Relaxed structures: Cmc21 Bi2GeO5(100) on Cmcm Ta3N5(110)

2 cells of Bi2GeO5(100) on 1 of Ta3N5(110), with [010] along [1-10]; the film is strained by −0.2% and −4.1% in the plane and +1.7% along its normal. The learned potential PET-MAD placed the film on the substrate, for up to three pairs of terminations. DFT then relaxed up to 6 Å on each side of the interface, with the rest of the substrate held and the rest of the film rigid, and the same atoms of each slab alone.

The strained slab of Cmc21 Bi2GeO5(100) alone (24 Bi, 12 Ge and 60 O atoms), relaxed in r2SCAN+rVV10:
96
Lattice="5.4743 0 0 0 10.272 0 0 0 38.4" pbc="T T F"
O 0.178 2.446 7.697
O 1.655 5.015 7.711
O 0.177 7.582 7.701
O 1.654 10.149 7.709
Bi 2.109 1.863 8.193
Bi 5.191 4.431 8.182
Bi 2.108 7 8.198
Bi 5.191 9.567 8.184
O 0.23 4.085 10.145
O 0.232 9.222 10.147
O 1.571 1.523 10.15
O 1.567 6.656 10.155
O 4.184 1.859 11.205
O 3.09 4.426 11.195
O 4.183 6.995 11.202
O 3.09 9.563 11.191
Ge 2.639 0.993 11.409
Ge 4.636 3.564 11.407
Ge 2.638 6.128 11.411
Ge 4.635 8.7 11.406
O 2.005 1.194 13.01
O 5.269 3.776 13.006
O 2.007 6.331 13.013
O 5.267 8.91 13.007
Bi 5.14 0.988 14.038
Bi 5.14 6.124 14.038
Bi 2.168 3.564 14.053
Bi 2.168 8.7 14.053
O 0.87 2.351 15.338
O 0.941 4.917 15.34
O 0.87 7.487 15.338
O 0.941 10.053 15.34
O 3.603 2.353 15.378
O 3.681 4.917 15.375
O 3.603 7.489 15.378
O 3.681 10.053 15.375
Bi 2.4 0.989 16.672
Bi 4.905 3.561 16.661
Bi 2.4 6.125 16.672
Bi 4.905 8.697 16.661
O 4.597 1.319 17.797
O 2.68 3.913 17.799
O 4.597 6.455 17.797
O 2.68 9.049 17.799
Ge 5.335 1.052 19.342
O 1.439 1.908 19.343
Ge 1.942 3.624 19.34
O 0.363 4.474 19.342
Ge 5.335 6.188 19.342
O 1.439 7.044 19.343
Ge 1.942 8.76 19.34
O 0.363 9.61 19.342
O 4.596 1.32 20.887
O 2.683 3.916 20.88
O 4.596 6.456 20.887
O 2.683 9.052 20.88
Bi 2.402 0.988 22.007
Bi 4.905 3.564 22.021
Bi 2.402 6.124 22.007
Bi 4.905 8.7 22.021
O 0.866 2.353 23.346
O 3.607 2.351 23.306
O 0.943 4.917 23.343
O 3.678 4.917 23.308
O 0.866 7.489 23.346
O 3.607 7.487 23.306
O 0.943 10.053 23.343
O 3.678 10.053 23.308
Bi 5.137 0.989 24.64
Bi 2.168 3.561 24.629
Bi 5.137 6.125 24.64
Bi 2.168 8.697 24.629
O 2.121 1.169 25.628
O 5.14 3.743 25.63
O 2.121 6.305 25.628
O 5.14 8.879 25.63
Ge 2.561 1.069 27.308
Ge 4.696 3.637 27.309
Ge 2.561 6.206 27.308
Ge 4.696 8.773 27.309
O 4.074 2 27.647
O 4.074 7.136 27.647
O 3.185 4.57 27.652
O 3.185 9.706 27.652
O 1.325 1.69 28.343
O 0.456 4.258 28.349
O 1.325 6.826 28.343
O 0.456 9.394 28.349
Bi 5.307 0.855 29.907
Bi 1.959 3.422 29.896
Bi 5.307 5.99 29.907
Bi 1.959 8.559 29.896
O 1.612 0.188 30.704
O 0.184 2.758 30.706
O 1.612 5.324 30.704
O 0.184 7.894 30.706
